Relaxed point defects in LaZnAsO (P4/nmm)

Each is one defect in a periodic cell, named by the atoms that it adds and removes. Nearby atoms may have rearranged, and its site needn't be the most stable one. Unless it was free, the lattice is the bulk crystal's, which may come from another functional.

Zn in place of one La atom (As16La15O16Zn17, charge -1), loosely relaxed in r2SCAN:
64
Lattice="-8.1796 -8.1796 0 8.1796 -8.1796 0 0 -8.1796 9.1081" pbc="T T T"
O -3.061 -13.288 0.021
O -5.107 -11.242 0.031
O -1.019 -11.249 0.023
O 3.072 -11.248 0.03
O -3.071 -9.199 0.023
O 5.118 -9.203 0.023
O -3.07 -5.111 0.021
O -1.02 -3.062 0.024
O 1.024 -9.208 0.056
O -1.027 -7.156 0.06
O 3.081 -7.155 0.059
O 1.025 -5.101 0.056
Zn 1.027 -15.335 0.175
La 1.022 -11.338 1.221
La -3.066 -11.246 1.249
La -3.161 -7.155 1.222
La 5.207 -7.156 1.221
La 1.021 -2.974 1.221
La 5.112 -11.245 1.25
La 1.024 -7.154 1.271
As -1.034 -17.385 3.037
As -5.102 -13.285 3.044
As -1.031 -13.287 3.036
As 3.085 -13.278 3.034
As -5.097 -9.208 3.034
As -1.025 -9.207 3.048
As 3.077 -9.205 3.047
As -1.023 -5.105 3.044
Zn 1.028 -17.36 4.516
Zn 3.047 -15.333 4.543
Zn 1.03 -13.311 4.517
Zn -1.043 -19.404 4.583
Zn -3.048 -17.396 4.567
Zn -5.092 -15.333 4.581
Zn -1.013 -15.334 4.553
Zn -7.149 -13.265 4.552
Zn -3.047 -13.274 4.566
Zn 5.105 -13.268 4.563
Zn -1.044 -11.268 4.586
Zn 3.083 -11.265 4.589
Zn -5.097 -11.224 4.584
Zn -3.077 -9.217 4.565
Zn 1.029 -9.225 4.552
Zn -1.047 -7.154 4.581
As 1.021 -19.406 6.105
As -3.052 -15.335 6.115
As 1.021 -15.335 6.108
As 5.092 -15.333 6.108
As 1.021 -11.264 6.106
As 1.023 -7.154 6.094
As -3.069 -11.246 6.155
As 5.113 -11.243 6.156
La -1.044 -21.444 7.864
La -5.082 -17.406 7.864
La -1.008 -17.368 7.941
La 3.063 -17.37 7.941
La -5.082 -13.263 7.865
La -1.006 -13.301 7.942
La 3.062 -13.299 7.941
La -1.044 -9.226 7.864
O 1.025 -21.485 9.025
O -5.131 -15.335 9.034
O 7.182 -15.336 9.032
O 1.025 -9.186 9.025

One O vacancy (As32La32O31Zn32, charge +2), relaxed in r2SCAN:
127
Lattice="8.1796 8.1796 -9.1081 8.1796 -8.1796 -9.1081 -8.1796 8.1796 -9.1081" pbc="T T T"
As 7.148 7.152 -24.302
Zn 7.176 5.091 -22.782
Zn 5.101 7.168 -22.756
Zn 5.101 11.235 -22.755
As 5.117 5.118 -21.237
As 9.207 5.119 -21.237
As 5.109 9.201 -21.225
La 3.067 3.244 -19.592
La 7.141 3.048 -19.433
La 11.247 3.07 -19.447
La 3.068 7.191 -19.433
La 7.145 7.151 -19.421
La 3.067 11.213 -19.434
O 3.068 5.11 -18.256
O 7.156 1.023 -18.178
O 11.247 1.023 -18.221
O 1.155 2.935 -18.212
O 4.979 2.934 -18.212
O 9.19 3.06 -18.232
O 7.112 5.066 -18.216
O 11.247 5.103 -18.216
O 1.03 7.143 -18.195
O 5.105 7.143 -18.194
O 9.187 7.142 -18.213
O 3.067 9.202 -18.213
O 7.148 9.202 -18.22
O 1.03 11.261 -18.195
La 9.236 1.023 -16.995
La 13.258 1.022 -16.995
La 1.042 5.095 -16.997
La 5.094 5.095 -16.996
La 9.197 5.1 -17.009
La 1.019 9.202 -16.985
La 5.116 9.202 -16.984
La 1.042 13.308 -16.997
La 0.845 1.023 -16.831
La 5.292 1.022 -16.832
As 3.069 -0.977 -15.237
As 7.168 -1.026 -15.193
As 11.249 -1.025 -15.203
As 3.068 3.02 -15.238
As -1.032 3.071 -15.193
As 7.168 3.07 -15.193
As 11.249 3.067 -15.203
As 3.069 7.149 -15.205
As -1.028 7.162 -15.196
As 7.167 7.162 -15.194
As -1.028 11.241 -15.196
As 3.07 11.253 -15.205
Zn 3.068 -3.057 -13.693
Zn 7.137 -3.086 -13.674
Zn 11.247 -3.073 -13.698
Zn -1.023 1.022 -13.651
Zn 3.065 1.022 -13.651
Zn 11.244 1.022 -13.674
Zn -1.004 5.132 -13.674
Zn 3.068 5.1 -13.694
Zn 7.137 5.129 -13.673
Zn -3.07 7.171 -13.654
Zn -1.029 9.201 -13.659
Zn 3.067 9.201 -13.673
Zn -3.07 11.232 -13.654
Zn 1.036 -1.018 -13.644
Zn 5.105 -1.015 -13.643
Zn 9.218 -1.013 -13.648
Zn 7.154 1.022 -13.649
Zn 1.035 3.063 -13.644
Zn 5.105 3.059 -13.643
Zn 9.218 3.058 -13.648
Zn 1.03 7.16 -13.648
Zn 5.112 7.161 -13.647
Zn 1.03 11.243 -13.648
Zn 5.112 11.243 -13.646
As 5.107 -3.06 -12.129
As 9.198 -3.062 -12.129
As 1.018 1.023 -12.115
As 5.11 1.022 -12.112
As 9.199 1.023 -12.117
As -3.063 5.106 -12.129
As 1.028 5.107 -12.129
As 5.107 5.105 -12.129
As 9.197 5.107 -12.129
As -3.105 9.202 -12.087
As 1.015 9.203 -12.116
As 5.121 9.202 -12.115
La -5.112 6.981 -10.484
La 7.174 -5.132 -10.324
La 3.067 -1.027 -10.317
La 7.169 -1.029 -10.313
La -1.035 3.073 -10.313
La 3.067 3.072 -10.317
La 7.169 3.074 -10.313
La -1.038 7.177 -10.325
La 3.067 7.155 -10.337
La 7.174 7.178 -10.324
O 7.159 -7.157 -9.068
O 5.125 -5.12 -9.123
O 7.203 -3.114 -9.108
O 5.127 -1.038 -9.106
O 3.067 1.022 -9.11
O 7.166 1.022 -9.112
O -3.075 3.082 -9.087
O 1.007 3.082 -9.106
O 5.127 3.083 -9.106
O -5.112 5.115 -9.149
O 3.067 5.121 -9.108
O -1.068 5.158 -9.108
O 7.203 5.158 -9.108
O 1.01 7.165 -9.121
O 5.125 7.165 -9.123
O -7.024 7.29 -9.103
O -3.2 7.29 -9.104
La 5.117 -3.079 -7.902
La 1.018 1.022 -7.898
La 5.117 1.022 -7.899
La -3.086 5.129 -7.888
La 1.017 5.124 -7.901
La 5.117 5.124 -7.902
As 3.07 -1.023 -6.102
As -1.013 3.062 -6.087
As 3.071 3.066 -6.102
Zn 3.066 -3.064 -4.589
Zn -1.015 1.022 -4.55
Zn 3.066 1.022 -4.585
Zn 1.031 -1.01 -4.546
Zn 1.031 3.055 -4.547
As 1.062 1.024 -2.98

Zn in place of one As atom (As31La32O32Zn33, charge +3), relaxed in r2SCAN:
128
Lattice="8.1796 8.1796 -9.1081 8.1796 -8.1796 -9.1081 -8.1796 8.1796 -9.1081" pbc="T T T"
As 7.157 7.181 -24.25
Zn 9.199 6.883 -22.907
Zn 6.919 9.202 -22.846
Zn 7.106 5.039 -22.744
Zn 11.291 5.04 -22.746
Zn 5.037 7.108 -22.725
Zn 5.037 11.297 -22.725
As 5.09 5.092 -21.221
As 9.198 5.135 -21.217
As 5.09 9.202 -21.228
La 3.059 3.061 -19.437
La 7.148 3.056 -19.438
La 11.251 3.054 -19.437
La 3.052 7.147 -19.429
La 7.11 7.116 -19.434
La 3.053 11.258 -19.428
O 3.064 1.022 -18.21
O 7.153 1.023 -18.221
O 11.244 1.022 -18.222
O 15.333 1.023 -18.21
O 1.017 3.068 -18.207
O 5.107 3.066 -18.206
O 9.198 3.072 -18.226
O 13.29 3.067 -18.206
O 3.064 5.107 -18.204
O 7.145 5.111 -18.223
O 5.105 7.148 -18.222
O 1.018 7.155 -18.222
O 3.066 9.202 -18.225
O 1.018 11.249 -18.223
O 1.018 15.337 -18.206
La 1.019 1.023 -17.022
La 5.117 1.022 -17.015
La 9.2 1.022 -17.014
La 13.279 1.024 -17.019
La 1.018 5.12 -17.02
La 5.114 5.114 -16.998
La 9.2 5.123 -17.026
La 1.019 9.202 -17.008
La 5.12 9.202 -17.02
La 1.018 13.283 -17.02
As 7.146 -1.036 -15.211
As 11.251 -1.035 -15.214
As 7.146 3.08 -15.211
As 11.252 3.079 -15.213
As -1.031 7.151 -15.209
As 3.072 7.151 -15.211
As 7.162 7.166 -15.229
As -1.032 11.252 -15.209
As 3.072 11.253 -15.211
As 3.059 -0.997 -15.143
As -1.022 3.044 -15.142
As 3.058 3.042 -15.143
Zn 1.02 3.344 -13.799
Zn 7.175 -3.102 -13.687
Zn 11.221 -3.101 -13.689
Zn 9.199 -1.053 -13.655
Zn 3.28 1.023 -13.725
Zn 7.192 1.022 -13.749
Zn 11.204 1.022 -13.75
Zn 9.2 3.099 -13.656
Zn 7.176 5.146 -13.688
Zn -3.102 7.182 -13.666
Zn 1.02 7.199 -13.702
Zn 5.14 7.183 -13.664
Zn -1.049 9.202 -13.666
Zn 3.088 9.202 -13.665
Zn -3.102 11.223 -13.666
Zn 1.02 11.205 -13.702
Zn 5.178 -1.07 -13.615
Zn 5.178 3.116 -13.616
Zn -1.073 5.185 -13.636
Zn 3.112 5.185 -13.637
Zn 1.006 1.024 -12.587
As 9.198 1.024 -12.155
As 5.127 -3.088 -12.113
As 9.199 -3.076 -12.126
As 5.126 1.023 -12.118
As -3.089 5.134 -12.113
As 1.019 5.091 -12.108
As 5.128 5.134 -12.114
As 9.199 5.122 -12.126
As -3.081 9.203 -12.123
As 1.019 9.203 -12.126
As 5.121 9.203 -12.123
La 7.156 -5.118 -10.329
La 3.107 -1.062 -10.327
La 7.164 -1.031 -10.323
La -1.069 3.109 -10.326
La 3.107 3.108 -10.329
La 7.164 3.079 -10.322
La -5.12 7.162 -10.329
La -1.032 7.17 -10.33
La 3.072 7.169 -10.33
La 7.157 7.164 -10.33
O 1.019 -1.011 -9.2
O -1.021 1.022 -9.2
O 3.059 1.022 -9.199
O 1.019 3.056 -9.199
O 3.072 -3.068 -9.118
O 7.153 -3.071 -9.097
O 5.112 -1.03 -9.116
O 7.152 1.023 -9.117
O -3.074 3.076 -9.115
O 5.111 3.075 -9.115
O -5.115 5.117 -9.094
O -1.034 5.114 -9.117
O 3.072 5.112 -9.117
O 7.153 5.117 -9.097
O -3.072 7.158 -9.098
O 1.019 7.153 -9.118
O 5.11 7.159 -9.097
La 1.018 1.022 -7.956
La 5.102 -3.065 -7.894
La 5.098 1.021 -7.911
La -3.064 5.11 -7.892
La 1.019 5.102 -7.917
La 5.102 5.11 -7.893
As 3.055 -1.012 -6.121
As -1.017 3.057 -6.121
As 3.055 3.056 -6.121
Zn 3.042 -3.034 -4.581
Zn 1.019 -1.001 -4.554
Zn -1.005 1.022 -4.579
Zn 3.043 1.022 -4.576
Zn -3.04 3.043 -4.557
Zn 1.02 3.046 -4.553
As 1.018 1.023 -3.011
